Relaxed structures: amorphous SiO2/HfO2 with an oxide layer of 50% Ga and 50% Te

Each slab has the added oxide between SiO2 below and HfO2 above. Learned potentials melted, quenched and relaxed it. DFT then relaxed only its middle, for up to 12 steps.

A slab (Ga4Hf24O110Si24Te4), relaxed in r2SCAN:
166
Lattice="10.5 0 0 0 10.5 0 0 0 30" pbc="T T F"
O 3.506 0.895 5.464
O 6.03 0.002 5.591
O 0.724 1.404 5.614
O 8.492 1.073 5.692
O 3.828 8.836 5.903
Si 4.524 10.298 6.127
Si 2.151 1.126 6.347
Si 7.138 0.727 6.537
Si 9.848 1.529 6.471
O 7.426 4.479 6.52
O 1.508 7.546 6.464
O 4.62 3.964 6.576
O 1.972 4.996 6.673
O 9.909 5.659 6.754
O 9.697 3.078 6.878
Si 2.565 8.672 6.947
O 6.497 2.115 7.107
Si 0.924 6.165 7.138
O 1.912 10.171 7.069
O 2.488 2.455 7.243
Si 6.124 3.7 7.179
Si 3.104 3.962 7.243
Si 8.919 4.444 7.226
O 7.571 10.186 7.72
O 4.598 0.019 7.765
O 9.974 0.565 7.784
O 3.237 8.404 8.421
Si 8.942 10.105 8.602
O 6.092 4.233 8.722
O 3.309 4.565 8.708
O 0.801 6.593 8.707
O 8.658 4.427 8.844
O 9.435 8.549 8.837
Si 4.135 9.627 9.05
Si 7.351 3.888 9.729
Si 10.437 7.567 9.713
O 5.341 8.962 9.811
O 3.33 0.204 9.932
O 8.965 0.296 10.059
O 7.355 2.293 10.125
O 1.44 1.957 10.31
Si 3.477 4.376 10.287
O 3.937 2.827 10.479
Si 2.986 1.516 10.78
O 4.385 5.54 10.915
O 9.821 6.584 10.913
O 0.727 8.441 10.901
Si 7.851 0.976 10.998
O 1.996 4.577 11.006
O 7.315 4.692 11.114
Te 0.528 3.39 11.151
O 6.882 10.24 11.337
Si 5.735 9.11 11.376
O 6.013 7.549 11.744
Si 0.108 7.464 12.114
Si 4.918 6.426 12.181
O 3.006 1.277 12.333
O 4.602 9.672 12.327
O 8.413 1.482 12.421
Si 7.219 4.884 12.725
O 0.689 2.979 12.919
O 1.224 6.684 12.978
O 3.734 7.112 12.998
O 5.731 5.39 13.128
O 8.332 5.928 13.189
O 9.617 8.082 13.249
O 7.443 3.567 13.568
Hf 4.275 0.441 13.771
O 6.07 1.384 13.773
Si 7.583 1.968 13.768
Si 2.474 6.939 14.01
Ga 1.722 2.074 14.19
O 3.584 2.737 14.179
Si 8.607 7.175 14.18
O 7.221 8.048 14.345
O 2.28 0.317 14.451
O 2.816 5.611 14.905
O 8.394 1.762 15.112
O 2.265 8.092 15.09
O 4.922 9.413 15.068
O 0.814 2.521 15.648
O 9.024 6.595 15.624
Te 4.573 3.145 15.686
Ga 1.661 9.7 15.77
Te 6.264 8.519 15.931
O 4.501 1.258 16.063
Ga 9.655 2.424 16.227
O 10.446 9.425 16.201
O 7.442 9.845 16.4
O 3.091 3.83 16.631
Te 2.787 5.725 16.899
O 0.958 5.626 16.987
O 2.414 0.038 17.231
Si 3.831 0.7 17.527
O 9.217 3.867 17.458
Hf 9.429 5.914 17.486
Hf 9.159 9.755 17.569
O 9.367 1.26 17.709
O 8.691 7.815 18.118
O 3.982 2.142 18.27
O 4.676 10.128 18.38
O 3.502 4.982 18.947
O 7.849 5.726 18.917
Ga 9.181 2.588 18.98
O 0.173 9.59 19.235
O 7.635 9.811 19.23
O 0.006 6.143 19.29
O 7.437 2.633 19.61
O 0.44 2.661 19.61
O 3.866 7.834 19.666
Hf 7.464 7.817 19.83
Hf 3.913 2.603 20.157
O 2.661 0.982 20.326
Hf 0.553 7.829 20.326
Hf 4.048 9.752 20.268
Hf 0.652 4.595 20.449
Hf 7.25 4.587 20.406
Hf 0.649 0.615 20.461
Hf 3.945 6.094 20.498
O 6.077 6.387 20.52
Hf 7.22 0.657 20.585
O 5.264 1.148 20.62
O 9.216 1.038 20.775
O 5.417 3.846 20.931
O 1.892 6.348 20.88
O 5.916 9.092 20.946
O 2.35 3.664 21.027
O 9.205 4.142 20.96
O 9.127 8.072 20.969
O 2.007 9.128 20.992
O 0.434 5.036 22.574
O 3.919 5.037 22.574
O 7.423 5.036 22.57
O 0.432 10.288 22.578
O 3.927 10.286 22.582
O 7.431 10.287 22.584
O 0.433 2.51 22.777
O 3.93 2.51 22.775
O 7.435 2.511 22.772
O 0.427 7.762 22.77
O 3.926 7.761 22.775
O 7.428 7.76 22.767
Hf 2.181 3.627 23.062
Hf 5.68 3.626 23.056
Hf 9.184 3.625 23.059
Hf 2.176 8.878 23.063
Hf 5.678 8.878 23.066
Hf 9.179 8.878 23.062
Hf 0.433 1.039 24.166
Hf 3.932 1.041 24.166
Hf 7.433 1.043 24.166
Hf 0.427 6.292 24.159
Hf 3.924 6.288 24.16
Hf 7.426 6.291 24.155
O 2.177 4.998 24.536
O 5.674 4.997 24.525
O 9.177 5 24.526
O 2.179 10.247 24.538
O 5.681 10.248 24.539
O 9.186 10.247 24.536
O 2.183 2.19 24.593
O 5.684 2.19 24.585
O 9.182 2.191 24.592
O 2.173 7.441 24.589
O 5.678 7.438 24.587
O 9.174 7.44 24.586

A slab (Ga4Hf24O110Si24Te4), relaxed in r2SCAN:
166
Lattice="10.5 0 0 0 10.5 0 0 0 29" pbc="T T F"
O 4.682 3.587 5.096
O 3.889 1.062 5.18
O 7.399 4.626 5.208
O 5.248 6.187 5.174
O 4.439 8.883 5.27
O 2.062 2.992 5.533
O 0.279 1.008 5.613
Si 5.783 4.693 5.591
Si 3.622 2.554 5.819
O 9.86 3.636 5.784
O 9.553 6.292 5.942
O 8.658 9.953 5.869
Si 5.192 7.603 5.968
Si 4.602 10.347 5.978
O 6.201 0.14 6.145
Si 0.587 2.57 6.105
Si 8.778 4.847 6.109
O 6.732 8.081 6.245
O 0.325 8.695 6.38
Si 10.162 10.208 6.41
Si 7.301 9.563 6.648
Si 10.303 7.266 7.034
O 5.727 4.439 7.184
O 4.367 7.405 7.339
O 3.867 2.398 7.439
O 4.069 10.345 7.523
O 1.017 6.368 7.65
O 0.714 2.523 7.721
O 8.222 4.952 7.655
O 10.142 0.188 7.964
Si 6.739 4.906 8.342
O 9.318 7.638 8.278
O 7.586 9.566 8.251
Si 4.22 1.172 8.465
Si 10.347 1.604 8.732
O 8.865 2.21 8.848
Si 4.479 6.776 8.812
O 5.903 6.067 9.027
O 5.702 1.195 9.131
O 3.143 5.923 9.118
Si 1.55 6.21 9.169
Si 8.438 8.626 9.261
O 6.991 3.884 9.592
O 3.257 1.446 9.731
O 4.639 8.051 9.818
O 0.635 5.061 9.886
O 1.27 7.549 10.024
O 0.64 1.304 10.082
Si 8.111 2.848 10.107
O 7.339 7.833 10.159
O 9.201 9.517 10.396
Si 6.011 0.976 10.718
Si 5.92 8.341 10.77
O 7.428 1.706 11.03
O 9.292 3.486 11.015
Si 3.471 2.32 11.145
O 6.038 9.917 11.077
O 3.435 3.884 11.188
Si 10.287 4.753 11.207
O 1.987 9.628 11.329
Si 1.276 0.615 11.415
Si 1.409 8.11 11.539
O 4.918 1.696 11.671
O 9.146 5.865 11.766
Si 9.509 9.59 12.012
O 2.31 1.639 12.091
O 5.596 7.58 12.142
O 10.461 0.39 12.334
O 10.467 8.284 12.275
O 2.278 7.02 12.405
O 0.642 4.564 12.547
Te 2.569 5.209 13.14
O 6.789 5.449 13.127
O 8.333 9.84 13.066
Te 8.611 5.033 13.407
Si 5.694 6.64 13.422
O 4.318 5.993 13.887
Te 6.076 2.264 14.469
Ga 8.95 0.211 14.601
O 6.31 7.557 14.636
O 9.013 6.322 14.651
O 1.752 5.447 14.856
O 7.202 0.907 15.103
O 10.149 1.426 15.304
O 4.527 1.958 15.456
O 6.845 3.677 15.5
O 9.46 9.223 15.503
Te 5.571 9.022 15.671
Hf 9.027 7.57 16.237
O 4.305 7.931 16.465
Ga 1.262 5.203 16.552
O 7.036 8.591 16.774
O 0.251 6.749 17.017
Hf 0.34 1.576 17.078
Ga 4.169 1.736 17.321
Hf 6.869 4.298 17.384
O 0.961 3.604 17.465
O 5.248 0.251 17.6
O 7.943 6.094 17.555
O 2.412 1.247 17.693
O 8.755 3.775 17.88
O 2.456 5.611 17.927
O 0.442 10.211 17.919
O 5.247 3.161 17.991
O 8.988 1.181 18.068
O 5.502 5.811 18.189
Hf 3.748 7.151 18.264
O 9.104 8.175 18.321
Hf 6.912 7.645 18.644
Ga 0.538 7.781 18.665
O 2.322 8.476 18.675
O 5.089 8.431 19.115
Hf 8.971 5.367 19.381
Hf 9.258 9.995 19.407
Hf 1.855 10.402 19.43
Hf 8.735 2.485 19.513
Hf 1.704 4.514 19.539
Hf 5.585 10.405 19.534
O 7.165 3.999 19.61
Hf 5.006 4.447 19.739
O 7.34 9.313 19.651
O 3.318 3.462 19.835
O 0.299 6.269 19.817
O 10.286 3.813 19.916
O 3.724 0.632 20.011
O 0.096 1.153 20.054
O 7.174 1.27 20.073
O 3.706 6.088 20.068
O 7.447 6.486 20.13
O 0.323 9.002 20.113
O 1.928 5.088 21.69
O 5.426 5.087 21.689
O 8.922 5.089 21.692
O 1.937 10.338 21.686
O 5.438 10.337 21.691
O 8.933 10.339 21.687
O 1.93 2.367 21.88
O 5.431 2.365 21.887
O 8.93 2.369 21.884
O 1.931 7.616 21.884
O 5.433 7.617 21.886
O 8.932 7.617 21.885
Hf 0.18 1.254 22.166
Hf 3.68 1.253 22.17
Hf 7.181 1.253 22.173
Hf 0.18 6.503 22.173
Hf 3.681 6.503 22.171
Hf 7.18 6.502 22.174
Hf 1.928 3.838 23.273
Hf 5.427 3.841 23.275
Hf 8.927 3.839 23.277
Hf 1.934 9.091 23.272
Hf 5.435 9.09 23.276
Hf 8.934 9.09 23.274
O 0.173 5.135 23.647
O 3.676 5.138 23.648
O 0.183 10.386 23.639
O 3.685 10.389 23.647
O 7.186 10.386 23.649
O 0.18 2.692 23.697
O 3.675 2.695 23.696
O 7.179 2.692 23.701
O 7.171 5.135 23.651
O 0.184 7.944 23.7
O 3.683 7.947 23.696
O 7.185 7.943 23.701

A slab (Ga4Hf24O110Si24Te4), relaxed in r2SCAN:
166
Lattice="10.5 0 0 0 10.5 0 0 0 29" pbc="T T F"
O 6.337 0.711 5.144
O 6.951 3.549 5.075
O 4.456 2.57 5.445
O 8.089 6.135 5.4
O 9.718 8.455 5.457
Si 6.037 2.273 5.586
O 7.079 8.586 5.627
O 1.895 8.942 5.609
O 0.237 0.528 5.752
Si 7.242 4.876 6.047
Si 8.378 7.651 5.992
O 2.039 2.406 6.082
O 3.613 6.975 6.136
Si 0.393 9.435 6.051
O 4.548 9.423 6.116
Si 6.135 9.835 6.066
O 5.799 5.492 6.441
Si 3.227 8.515 6.464
O 9.952 2.892 6.573
Si 0.662 1.818 6.658
Si 3.451 2.865 6.701
O 3.433 4.455 6.983
Si 4.321 5.8 7.007
O 6.229 2.314 7.184
O 8.01 4.345 7.392
O 8.595 7.397 7.58
O 6.647 10.227 7.563
O 0.296 9.447 7.664
Si 8.977 3.139 7.855
O 2.76 8.645 8.038
O 3.767 2.085 8.118
Si 6.831 1.205 8.184
O 0.946 1.65 8.269
O 8.358 1.677 8.287
O 4.397 6.359 8.503
Si 1.286 8.733 8.725
O 0.512 7.299 8.902
Si 9.377 7.208 8.978
O 9.872 3.534 9.114
O 5.972 1.538 9.518
Si 4.591 2.426 9.487
Si 0.404 2.373 9.626
O 4.79 4.031 9.687
O 8.949 5.812 9.679
Si 4.231 5.554 9.943
O 8.893 8.389 9.982
O 1.484 9.528 10.091
O 2.643 5.614 10.243
O 1.534 3.286 10.339
O 10.15 1.469 10.72
O 3.793 1.863 10.759
O 6.571 8.682 11.037
Si 1.693 4.678 11.138
O 3.767 8.714 11.141
Si 9.201 5.422 11.248
O 4.894 6.119 11.342
Si 8.11 8.228 11.386
O 0.326 5.453 11.499
Si 2.249 9.254 11.484
Si 5.222 9.059 11.847
O 8.738 4.009 11.875
O 8.377 6.681 11.958
Si 3.828 1.07 12.138
O 2.496 0.164 12.249
Ga 9.605 2.403 12.176
O 5.146 0.128 12.273
O 1.242 8.416 12.422
O 2.545 4.311 12.501
O 8.706 9.191 12.521
Si 4.728 6.571 12.926
O 0.768 2.355 13.086
O 5.284 8.096 13.139
Ga 10.331 9.187 13.207
O 8.628 1.484 13.447
O 3.746 2.074 13.414
O 3.2 6.65 13.484
Te 2.211 3.117 13.94
O 5.695 5.694 13.879
O 10.489 9.777 14.833
O 1.073 5.49 14.893
Si 2.538 6.288 14.935
Te 7.351 5.861 14.959
Te 8.229 2.191 15.131
O 3.479 5.082 15.476
O 10.066 2.622 15.629
O 2.281 0.953 15.831
Te 3.938 10.401 15.807
O 2.457 7.554 15.921
O 7.172 7.4 16.018
O 6.419 4.614 16.105
O 8.262 0.652 16.161
O 5.117 1.173 16.246
Hf 0.418 0.457 16.274
O 8.796 5.026 16.396
Hf 0.217 4.603 16.47
Ga 4.682 4.997 16.785
O 3.643 9.482 17.504
O 0.92 9.513 17.633
O 1.258 3.351 17.713
O 0.634 6.205 17.68
O 4.255 3.503 17.752
O 9.985 1.18 17.928
O 5.825 6.164 17.932
Hf 2.221 7.881 17.916
O 6.268 9.767 17.966
O 7.013 2.651 18.103
Hf 7.486 4.632 18.137
O 3.203 5.968 18.117
Hf 7.21 7.963 18.064
Hf 7.771 0.736 18.372
O 8.707 9.273 18.526
Ga 2.633 4.217 18.665
O 8.42 6.5 18.816
O 9.328 4.155 18.874
O 3.931 1.119 19.391
Hf 10.488 2.526 19.444
Hf 5.153 2.686 19.429
Hf 4.796 9.871 19.399
Hf 10.409 9.941 19.431
Hf 10.257 6.051 19.468
O 3.616 8.064 19.523
Hf 4.683 6.277 19.628
O 0.805 7.918 19.742
O 6.374 0.893 19.931
O 6.45 4.516 19.902
O 6.221 7.9 19.871
O 1.196 0.956 19.958
O 9.021 1.039 19.996
O 1.114 4.467 19.961
O 3.873 4.362 20.059
O 5.211 2.705 21.583
O 10.462 2.705 21.577
O 5.211 6.205 21.584
O 10.462 6.206 21.578
O 5.212 9.704 21.583
O 10.463 9.704 21.579
O 2.489 2.7 21.779
O 7.737 2.7 21.779
O 2.489 6.2 21.777
O 7.738 6.201 21.778
O 2.49 9.7 21.775
O 7.74 9.7 21.779
Hf 6.626 0.949 22.068
Hf 1.377 0.95 22.062
Hf 1.377 4.45 22.062
Hf 6.625 4.451 22.067
Hf 1.377 7.95 22.061
Hf 6.626 7.95 22.067
Hf 3.962 2.699 23.168
Hf 9.214 2.7 23.163
Hf 3.961 6.2 23.167
Hf 9.213 6.2 23.164
Hf 3.962 9.699 23.166
Hf 9.214 9.698 23.165
O 0.009 0.954 23.535
O 5.258 0.952 23.54
O 0.009 4.452 23.534
O 5.258 4.452 23.541
O 0.01 7.953 23.536
O 5.257 7.953 23.541
O 2.817 0.95 23.59
O 8.069 0.95 23.591
O 2.817 4.451 23.589
O 8.069 4.451 23.589
O 2.816 7.95 23.589
O 8.069 7.949 23.592

A slab (Ga4Hf24O110Si24Te4), relaxed in r2SCAN:
166
Lattice="10.5 0 0 0 10.5 0 0 0 29" pbc="T T F"
O 7.549 8.555 5.013
O 10.416 8.448 5.149
O 9.002 6.321 5.194
O 5.518 10.246 5.357
O 6.22 2.295 5.544
Si 8.935 7.883 5.554
O 3.552 1.296 5.654
O 8.865 1.651 5.737
O 2.024 6.709 5.806
O 2.268 9.375 5.766
O 0.997 1.225 5.883
Si 5.123 1.172 6.034
O 8.237 4.099 6.004
O 0.493 4.634 5.952
Si 1.264 8.144 6.053
Si 6.49 9.203 6.092
Si 9.44 5.14 6.222
Si 2.34 0.419 6.288
Si 7.66 2.62 6.256
Si 10.136 1.412 6.707
Si 1.809 5.321 6.673
O 5.609 8.139 6.947
O 3.163 4.462 6.975
O 7.305 10.165 7.14
O 8.773 8.165 7.162
O 9.89 0.076 7.586
O 0.75 8.021 7.602
O 5.156 1.197 7.672
O 10.246 2.674 7.736
O 9.471 5.821 7.7
O 2.434 0.303 7.898
O 7.465 2.416 7.86
Si 8.641 9.618 7.864
O 1.423 5.681 8.226
O 5.323 3.706 8.372
Si 4.047 4.688 8.367
O 4.529 6.225 8.378
Si 0.167 6.698 8.398
Si 5.025 7.752 8.423
Si 6.013 2.256 8.569
O 3.753 8.69 8.839
Si 2.853 9.964 9.199
Si 10.258 2.788 9.368
O 8.409 9.468 9.431
O 6.224 7.922 9.523
O 1.322 2.603 9.771
O 3.282 4.377 9.754
O 10.281 7.135 9.873
O 9.815 4.246 9.981
O 6.08 1.784 10.083
O 1.643 9.37 10.103
O 3.631 0.511 10.151
O 9.373 1.729 10.253
Si 7.306 8.766 10.386
Si 2.27 3.56 10.679
O 6.558 9.91 11.217
Si 9.762 7.403 11.376
O 8.212 7.875 11.394
Si 6.232 0.965 11.479
O 1.347 4.53 11.594
Si 10.222 4.524 11.557
Si 3.393 1.024 11.666
O 3.045 2.599 11.714
Si 1.736 9.152 11.714
Si 9.041 1.824 11.867
O 9.745 5.955 12.126
O 0.272 8.472 12.094
O 7.458 1.732 12.192
O 2.163 0.158 12.303
O 2.908 8.206 12.268
O 4.864 0.96 12.351
O 9.592 3.275 12.389
O 9.739 0.561 12.603
Ga 3.393 8.186 14.014
Te 9.68 10.277 14.382
O 3.345 6.365 14.472
O 7.846 10.274 14.594
Te 2.588 3.261 14.995
O 5.091 8.148 14.999
O 0.796 3.687 15.104
O 2.613 9.4 15.101
O 10.172 1.36 15.165
O 5.274 0.876 15.296
Te 4.772 6.431 15.722
Ga 3.795 0.064 15.802
Ga 6.847 0.468 16.023
O 2.698 1.707 16.114
O 8.759 7.959 16.125
O 8.649 4.849 16.177
O 3.221 4.496 16.258
Te 9.811 6.372 16.251
Hf 9.828 2.918 16.469
O 7.968 1.745 16.701
O 3.763 6.932 17.299
O 0.504 4.563 17.636
O 6.503 9.892 17.622
O 3.792 10.241 17.685
O 0.547 2.111 17.806
O 9.165 6.553 18.049
O 6.625 6.739 18.027
O 1.314 6.985 18.008
O 6.119 3.679 18.069
Hf 2.448 5.162 18.081
O 1.304 10.096 18.084
Hf 8.009 8.489 18.204
O 8.962 10.28 18.193
Hf 2.484 1.386 18.29
O 8.827 3.249 18.318
Hf 2.564 8.567 18.34
Hf 7.705 4.918 18.466
Ga 8.109 1.462 18.604
O 3.062 3.296 18.552
Hf 5.389 10.276 19.357
O 4.058 5.346 19.458
O 4.198 1.401 19.557
Hf 0.013 3.299 19.558
Hf 4.93 3.387 19.555
Hf 5.368 6.85 19.609
O 4.182 8.518 19.566
Hf 10.458 10.28 19.61
Hf 0.037 6.646 19.653
O 9.446 8.401 19.702
O 6.713 1.359 19.83
O 9.292 5.019 19.95
O 6.741 8.582 19.937
O 9.45 1.536 19.99
O 1.432 5.03 20.006
O 1.474 1.469 20.057
O 6.569 5.094 20.115
O 1.502 8.482 20.064
O 0.303 3.276 21.677
O 5.551 3.273 21.687
O 0.303 6.769 21.677
O 5.552 6.77 21.686
O 0.307 10.268 21.677
O 5.556 10.27 21.685
O 2.831 3.265 21.879
O 8.078 3.269 21.882
O 2.831 6.765 21.881
O 8.08 6.768 21.882
O 2.833 10.265 21.876
O 8.081 10.268 21.878
Hf 1.721 1.514 22.161
Hf 6.968 1.517 22.17
Hf 1.717 5.015 22.164
Hf 6.966 5.019 22.172
Hf 1.72 8.514 22.162
Hf 6.969 8.518 22.17
Hf 4.301 3.264 23.271
Hf 9.556 3.268 23.264
Hf 4.303 6.764 23.271
Hf 9.557 6.766 23.265
Hf 4.303 10.264 23.268
Hf 9.557 10.266 23.262
O 0.351 1.52 23.631
O 5.599 1.518 23.642
O 0.349 5.02 23.638
O 5.596 5.019 23.645
O 0.351 8.516 23.633
O 5.598 8.517 23.642
O 3.156 1.513 23.692
O 8.411 1.517 23.692
O 3.155 5.012 23.694
O 8.409 5.018 23.695
O 3.156 8.516 23.692
O 8.41 8.519 23.693

A slab (Ga4Hf24O110Si24Te4), relaxed in r2SCAN:
166
Lattice="10.5 0 0 0 10.5 0 0 0 29" pbc="T T F"
O 6.747 2.186 5.145
O 5.884 4.93 5.058
O 7.482 9.965 5.211
O 4.007 6.961 5.343
O 6.456 7.503 5.356
O 4.28 2.982 5.507
O 2.395 1.121 5.627
O 2.08 8.963 5.551
Si 5.82 3.424 5.714
O 1.711 3.65 5.711
O 1.597 6.34 5.68
Si 5.43 6.338 5.786
Si 7.099 0.85 6.011
Si 2.645 7.499 6.032
Si 7.484 8.54 6.022
Si 2.865 2.581 6.147
O 9.919 5.189 6.13
O 8.898 7.745 6.069
Si 1.023 4.974 6.322
Si 1.762 10.338 6.381
O 0.201 0.15 6.711
O 5.765 0.5 6.911
O 8.332 1.097 7.031
Si 9.241 6.435 6.959
O 6.34 3.605 7.255
O 5.428 6.012 7.401
O 2.886 7.628 7.637
O 7.07 8.876 7.571
O 3.097 2.569 7.747
O 7.943 5.783 7.651
Si 9.657 0.679 7.841
O 2.472 10.2 7.825
O 1.308 4.886 7.924
Si 6.574 5.019 8.038
O 10.321 6.966 8.081
Si 6.027 9.979 8.161
O 10.076 2.051 8.636
Si 3.154 8.936 8.559
Si 2.398 3.779 8.71
O 4.735 9.194 8.689
O 9.483 10.288 9.194
O 6.656 0.329 9.342
O 3.534 4.522 9.615
O 6.506 4.747 9.584
O 9.891 4.537 9.699
Si 10.28 6.162 9.656
O 1.524 3.023 9.814
Si 10.422 3.005 9.854
O 2.423 8.872 9.977
O 1.174 6.366 10.492
O 9.098 6.754 10.632
Si 9.613 0.414 10.73
Si 6.783 0.789 10.861
O 6.875 2.401 10.859
O 9.873 2.028 11.035
Si 6.595 3.968 10.982
Si 3.668 4.608 11.259
O 0.366 10.127 11.341
O 8.168 0.161 11.443
Si 1.848 9.505 11.353
O 5.504 0.33 11.683
O 5.18 4.236 11.711
O 3.55 6.26 11.716
O 7.811 4.64 11.792
O 6.779 7.08 11.792
O 2.891 0.093 11.91
Si 8.158 6.256 11.883
Si 1.877 6.688 11.954
O 2.575 3.807 12.06
O 1.777 8.239 12.328
Si 4.307 10.317 12.65
Ga 5.215 7.153 12.698
O 4.541 8.777 12.985
O 1.35 5.938 13.233
O 8.973 6.248 13.333
Ga 1.859 4.268 13.715
O 4.366 0.762 13.966
Te 6.661 1.399 14.347
O 0.119 3.755 14.256
O 5.595 6.367 14.296
O 8.629 1.335 14.537
Te 8.964 4.643 14.476
O 3.192 3.871 14.813
O 6.252 3.044 15.117
Te 10.101 1.158 15.742
O 6.186 0.333 15.803
Ga 4.268 0.381 15.803
O 7.505 8.148 15.931
Te 5.82 7.216 16.017
Hf 4.625 3.972 16.07
O 9.287 5.367 16.149
O 3.376 9.429 16.317
O 9.628 10.027 16.497
O 3.888 1.963 16.632
O 6.494 5.509 16.562
O 3.852 5.782 16.671
O 9.395 2.326 16.975
Hf 8.369 8.995 17.693
Hf 8.259 5.677 17.917
O 9.519 7.353 17.995
O 4.559 3.804 18.145
O 1.758 0.485 18.195
O 1.762 7.324 18.168
Hf 2.903 9.139 18.187
O 7.477 3.751 18.323
O 7.05 7.389 18.272
O 7.512 0.381 18.356
O 2.028 3.842 18.357
Hf 3.184 5.704 18.517
Hf 3.269 2.072 18.602
Ga 8.334 2.102 18.577
O 4.314 0.029 18.764
O 4.221 7.71 18.774
O 9.833 5.272 19.269
O 9.771 9.348 19.38
Hf 0.369 7.344 19.547
O 9.921 2.106 19.564
Hf 5.902 3.867 19.728
Hf 0.539 0.344 19.789
Hf 5.99 0.446 19.781
Hf 0.625 3.843 19.781
Hf 5.833 7.232 19.844
O 4.715 2.162 19.992
O 4.613 5.516 19.95
O 7.131 5.609 20.188
O 1.723 5.668 20.23
O 1.768 9.105 20.167
O 1.891 2.077 20.276
O 7.184 2.124 20.262
O 6.693 9.099 20.272
O 0.643 0.372 21.888
O 5.895 0.369 21.89
O 0.639 3.859 21.898
O 5.89 3.859 21.892
O 0.642 7.358 21.887
O 5.893 7.36 21.885
O 3.168 0.362 22.079
O 8.418 0.366 22.086
O 3.164 3.858 22.092
O 8.415 3.863 22.095
O 3.164 7.356 22.076
O 8.415 7.364 22.083
Hf 2.048 2.11 22.378
Hf 7.3 2.113 22.38
Hf 2.047 5.607 22.377
Hf 7.3 5.612 22.374
Hf 2.052 9.11 22.365
Hf 7.303 9.114 22.373
Hf 4.634 0.359 23.469
Hf 9.887 0.363 23.473
Hf 4.635 3.857 23.475
Hf 9.884 3.862 23.481
Hf 4.633 7.357 23.464
Hf 9.884 7.362 23.47
O 5.924 2.111 23.849
O 0.674 5.614 23.849
O 5.923 5.611 23.841
O 0.675 9.114 23.832
O 5.923 9.11 23.837
O 0.676 2.109 23.852
O 3.484 2.105 23.904
O 8.736 2.112 23.908
O 3.485 5.612 23.901
O 8.734 5.617 23.903
O 3.485 9.107 23.89
O 8.737 9.113 23.901
